Relaxed structures: Pm-3m YbIn(100) on P63/mmc Ti2AlC(0001)

3 cells of YbIn(100) on 5 of Ti2AlC(0001), with [011] along [1-100]; the film is strained by −0.1% and −3.9% in the plane and +3.3% along its normal. The learned potential PET-MAD placed the film on the substrate, for up to three pairs of terminations. DFT then relaxed up to 6 Å on each side of the interface, with the rest of the substrate held and the rest of the film rigid, and the same atoms of each slab alone.

The interface (10 Al, 10 C, 12 In, 20 Ti and 12 Yb atoms), relaxed in r2SCAN+rVV10:
64
Lattice="0 5.2862 0 -7.63 -2.6431 0 0 0 40.96" pbc="T T F"
Al -7.624 -0.883 6.697
Al -4.572 -0.883 6.697
Al -6.098 1.76 6.697
Al -3.046 1.76 6.697
Al -1.52 4.403 6.697
Ti -6.103 -1.762 8.93
Ti -7.629 0.881 8.93
Ti -4.577 0.881 8.93
Ti -1.525 0.881 8.93
Ti -3.051 3.524 8.93
C -6.103 -0.001 10.094
C -3.051 -0.001 10.094
C -7.629 2.642 10.094
C -4.577 2.642 10.094
C -1.525 2.642 10.094
Ti -7.629 -0.881 11.24
Ti -4.577 -0.881 11.24
Ti -6.103 1.762 11.24
Ti -3.051 1.762 11.24
Ti -1.525 4.405 11.24
Al -6.104 -1.762 13.489
Al -4.578 0.881 13.489
Al -1.526 0.881 13.489
Al -3.052 3.524 13.489
Al 0 3.524 13.489
Ti -7.614 -0.887 15.77
Ti -4.577 -0.877 15.774
Ti -6.094 1.764 15.775
Ti -3.055 1.755 15.769
Ti -1.519 4.4 15.759
C -6.094 0.008 16.944
C -3.052 -0.001 16.925
C -7.619 2.64 16.927
C -1.519 2.615 16.883
C -4.572 2.655 16.942
Ti -1.519 0.848 18.046
Ti -3.026 3.518 18.025
Ti -0.012 3.518 18.031
Ti -6.088 -1.751 18.07
Ti -4.584 0.897 18.07
In -1.514 2.472 20.338
In -4.157 -0.679 20.379
In -6.527 1.971 20.39
Yb -6.643 -0.575 22.246
Yb -1.524 -0.358 22.169
Yb -4.028 2.065 22.245
In -4.059 -0.547 24.203
In -6.611 2.097 24.189
In -1.522 2.194 24.214
Yb -6.607 -0.513 26.114
Yb -1.521 -0.513 26.114
Yb -4.064 2.13 26.114
In -4.064 -0.513 28.047
In -6.607 2.13 28.047
In -1.521 2.13 28.047
Yb -6.609 -0.515 30.068
Yb -1.523 -0.515 30.068
Yb -4.066 2.128 30.068
In -4.067 -0.513 32.149
In -6.61 2.13 32.149
In -1.524 2.13 32.149
Yb -6.609 -0.514 34.076
Yb -1.522 -0.514 34.076
Yb -4.066 2.13 34.076

The strained slab of Pm-3m YbIn(100) alone (12 In and 12 Yb atoms), relaxed in r2SCAN+rVV10:
24
Lattice="0 5.2862 0 -7.63 -2.6431 0 0 0 28" pbc="T T F"
In -4.051 -0.55 7.25
In -1.511 2.079 7.254
In -6.594 2.201 7.253
Yb -6.593 -0.48 9.145
Yb -4.051 2.11 9.132
Yb -1.511 4.746 9.134
In -4.048 -0.527 11.089
In -6.596 2.15 11.092
In -1.511 2.112 11.088
Yb -6.595 -0.517 13.094
Yb -1.508 -0.517 13.094
Yb -4.052 2.126 13.094
In -4.052 -0.517 15.027
In -6.595 2.126 15.027
In -1.508 2.126 15.027
Yb -6.597 -0.518 17.048
Yb -1.51 -0.518 17.048
Yb -4.054 2.125 17.048
In -4.054 -0.517 19.128
In -6.598 2.126 19.128
In -1.511 2.126 19.128
Yb -6.597 -0.517 21.055
Yb -1.51 -0.517 21.055
Yb -4.053 2.126 21.055

The interface (10 Al, 10 C, 12 In, 20 Ti and 12 Yb atoms), relaxed in r2SCAN+rVV10:
64
Lattice="0 5.2862 0 -7.63 -2.6431 0 0 0 43.2" pbc="T T F"
Al -7.624 -0.883 7.436
Al -4.572 -0.883 7.436
Al -6.098 1.76 7.436
Al -3.046 1.76 7.436
Al -1.52 4.403 7.436
Ti -6.103 -1.762 9.669
Ti -7.629 0.881 9.669
Ti -4.577 0.881 9.669
Ti -1.525 0.881 9.669
Ti -3.051 3.524 9.669
C -6.103 -0.001 10.832
C -3.051 -0.001 10.832
C -7.629 2.642 10.832
C -4.577 2.642 10.832
C -1.525 2.642 10.832
Ti -7.629 -0.881 11.978
Ti -4.577 -0.881 11.978
Ti -6.103 1.762 11.978
Ti -3.051 1.762 11.978
Ti -1.525 4.405 11.978
Al -6.104 -1.762 14.227
Al -4.578 0.881 14.227
Al -1.526 0.881 14.227
Al -3.052 3.524 14.227
Al 0 3.524 14.227
Ti -7.628 -0.875 16.51
Ti -4.576 -0.884 16.51
Ti -6.101 1.767 16.51
Ti -3.05 1.754 16.51
Ti -1.524 4.403 16.511
C -7.623 -2.636 17.668
C -6.105 0.006 17.668
C -3.048 -0.011 17.668
C -4.58 2.637 17.665
C -1.518 2.639 17.666
Ti -6.101 -1.744 18.808
Ti -7.623 0.901 18.808
Ti -4.578 0.865 18.797
Ti -1.517 0.869 18.799
Ti -3.049 3.493 18.783
Yb -3.003 -0.581 21.689
Yb -5.555 2.069 21.689
Yb -0.46 2.071 21.689
In -5.543 -0.581 23.703
In -3.006 2.049 23.708
In -0.467 4.703 23.706
Yb -3.005 -0.591 25.663
Yb -5.55 2.055 25.659
Yb -0.461 2.055 25.66
In -5.549 -0.59 27.613
In -3.005 2.053 27.613
In -0.462 4.696 27.613
Yb -3.005 -0.59 29.546
Yb -5.549 2.053 29.546
Yb -0.462 2.053 29.546
In -5.549 -0.59 31.596
In -3.006 2.054 31.596
In -0.463 4.697 31.596
Yb -3.004 -0.59 33.568
Yb -5.548 2.053 33.568
Yb -0.461 2.053 33.568
In -5.548 -0.591 35.543
In -3.005 2.052 35.543
In -0.461 4.696 35.543

The strained slab of Pm-3m YbIn(100) alone (12 In and 12 Yb atoms), relaxed in r2SCAN+rVV10:
24
Lattice="0 5.2862 0 -7.63 -2.6431 0 0 0 28" pbc="T T F"
Yb -3.003 -0.612 7.174
Yb -5.546 2.031 7.174
Yb -0.46 2.031 7.174
In -5.546 -0.612 9.055
In -3.003 2.031 9.055
In -0.46 4.675 9.055
Yb -3.003 -0.612 11.076
Yb -5.546 2.031 11.076
Yb -0.459 2.031 11.076
In -5.546 -0.612 13.053
In -3.003 2.032 13.053
In -0.459 4.675 13.053
Yb -3.003 -0.612 14.986
Yb -5.546 2.032 14.986
Yb -0.459 2.032 14.986
In -5.547 -0.611 17.036
In -3.003 2.032 17.036
In -0.46 4.675 17.036
Yb -3.002 -0.612 19.008
Yb -5.545 2.031 19.008
Yb -0.458 2.031 19.008
In -5.545 -0.612 20.983
In -3.002 2.031 20.983
In -0.459 4.674 20.983

The interface (10 Al, 10 C, 12 In, 20 Ti and 12 Yb atoms), relaxed in r2SCAN+rVV10:
64
Lattice="0 5.2862 0 -7.63 -2.6431 0 0 0 40.96" pbc="T T F"
Ti -7.629 -0.884 6.729
Ti -4.577 -0.883 6.729
Ti -6.103 1.76 6.729
Ti -3.051 1.76 6.729
Ti -1.525 4.403 6.729
C -6.102 -0.003 7.879
C -3.05 -0.003 7.879
C -7.628 2.64 7.879
C -4.576 2.64 7.879
C -1.524 2.64 7.879
Ti -6.101 -1.765 9.027
Ti -7.627 0.878 9.027
Ti -4.575 0.878 9.027
Ti -1.523 0.878 9.027
Ti -3.049 3.522 9.027
Al -4.578 -0.881 11.286
Al -6.104 1.762 11.286
Al -3.052 1.762 11.286
Al 0 1.762 11.286
Al -1.526 4.405 11.286
Ti -6.105 -1.759 13.567
Ti -7.625 0.869 13.563
Ti -4.586 0.869 13.563
Ti -1.525 0.872 13.558
Ti -3.056 3.515 13.559
C -6.105 -0.01 14.729
C -3.056 -0.017 14.698
C -4.58 2.641 14.703
C -1.526 2.626 14.698
C -0.001 5.284 14.703
Ti -3.064 1.74 15.842
Ti -6.105 1.768 15.847
Ti -1.518 4.385 15.841
Ti -4.564 -0.892 15.885
Ti -0.017 1.75 15.881
Al -6.114 -1.635 18.134
Al -1.822 0.608 18.097
Al -7.622 1.012 18.056
Al -4.59 1.032 18.059
Al -2.761 3.254 18.097
In -3.908 -0.732 20.188
In -0.712 1.923 20.197
In -6.119 1.897 20.359
Yb -1.125 4.56 22.044
Yb -3.494 1.916 22.053
Yb -6.118 -0.748 22.375
In -3.539 -0.736 24.197
In -6.123 1.902 24.208
In -1.072 1.918 24.199
Yb -6.122 -0.734 26.122
Yb -3.578 1.909 26.122
Yb -1.035 4.552 26.122
In -3.578 -0.734 28.055
In -6.122 1.909 28.055
In -1.035 1.909 28.055
Yb -6.124 -0.736 30.076
Yb -3.58 1.907 30.076
Yb -1.037 4.551 30.076
In -3.581 -0.734 32.156
In -6.125 1.909 32.156
In -1.038 1.909 32.156
Yb -6.123 -0.735 34.083
Yb -3.58 1.909 34.083
Yb -1.037 4.552 34.083
